Relaxed surfaces of Y2Ga7 (P-3m1)

Miller indices refer to the conventional cell with roughly a = 5.9 Å, c = 5.7 Å. A slab's termination, or an adsorbate's site, needn't be the most stable one. Unless it was free, the lattice is the bulk crystal's, which may come from another functional.

A (10-10) slab (14 Ga and 4 Y atoms), relaxed in RPBE with the first 10 atoms held:
18
Lattice="5.7576 0 0 0 6.0249 0 0 0 24.7919" pbc="T T F"
Ga 5.536 0 6.4
Ga 3.726 1.713 7.331
Ga 3.726 4.312 7.331
Ga 1.858 0 8.016
Y 0.833 3.012 8.184
Ga 3.838 3.012 9.731
Y 4.936 0 9.878
Ga 1.919 1.378 10.674
Ga 1.919 4.647 10.674
Ga 0 3.012 11.618
Ga 3.837 1.335 12.61
Ga 3.837 4.69 12.61
Y 0.809 0 13.348
Ga 1.949 3.012 13.413
Y 4.962 3.012 14.967
Ga 4.053 0 15.254
Ga 2.016 1.674 15.759
Ga 2.016 4.351 15.759

A (10-10) slab (14 Ga and 4 Y atoms), relaxed in RPBE with the first 12 atoms held:
18
Lattice="5.7576 0 0 0 6.0249 0 0 0 24.7919" pbc="T T F"
Ga 2.011 1.673 6.54
Ga 2.011 4.352 6.54
Ga 4.038 0 7.076
Y 4.952 3.012 7.335
Ga 1.939 3.012 8.877
Y 0.791 0 8.952
Ga 3.838 1.378 9.731
Ga 3.838 4.647 9.731
Ga 0 3.012 10.674
Ga 1.919 1.378 11.618
Ga 1.919 4.647 11.618
Y 4.936 0 12.413
Ga 3.841 3.012 12.529
Y 0.833 3.012 14.099
Ga 1.857 0 14.27
Ga 3.727 1.714 14.943
Ga 3.727 4.311 14.943
Ga 5.533 0 15.883

A (10-10) slab with S added as an adsorbate (14 Ga, 1 S and 4 Y atoms), relaxed in RPBE with the first 10 atoms held:
19
Lattice="5.7576 0 0 0 6.0249 0 0 0 24.7919" pbc="T T F"
Ga 5.536 0 6.4
Ga 3.726 1.713 7.331
Ga 3.726 4.312 7.331
Ga 1.858 0 8.016
Y 0.833 3.012 8.184
Ga 3.838 3.012 9.731
Y 4.936 0 9.878
Ga 1.919 1.378 10.674
Ga 1.919 4.647 10.674
Ga 0 3.012 11.618
Ga 3.845 1.343 12.613
Ga 3.845 4.682 12.613
Y 0.809 0 13.273
Ga 1.936 3.012 13.494
Y 5.012 3.013 15.087
Ga 4.288 0 15.381
Ga 2.13 1.523 15.716
Ga 2.13 4.502 15.716
S 0.955 3.013 17.199

A (10-10) slab with S added as an adsorbate (14 Ga, 1 S and 4 Y atoms), relaxed in RPBE with the first 10 atoms held:
19
Lattice="5.7576 0 0 0 6.0249 0 0 0 24.7919" pbc="T T F"
Ga 5.536 0 6.4
Ga 3.726 1.713 7.331
Ga 3.726 4.312 7.331
Ga 1.858 0 8.016
Y 0.833 3.012 8.184
Ga 3.838 3.012 9.731
Y 4.936 0 9.878
Ga 1.919 1.378 10.674
Ga 1.919 4.647 10.674
Ga 0 3.012 11.618
Ga 3.846 4.689 12.524
Ga 3.823 1.347 12.713
Y 0.825 0.088 13.292
Ga 1.959 3.1 13.453
Y 4.956 3.066 15.01
Ga 4.123 5.931 15.288
Ga 1.842 4.582 15.747
Ga 1.713 1.783 15.996
S 3.848 1.602 16.968
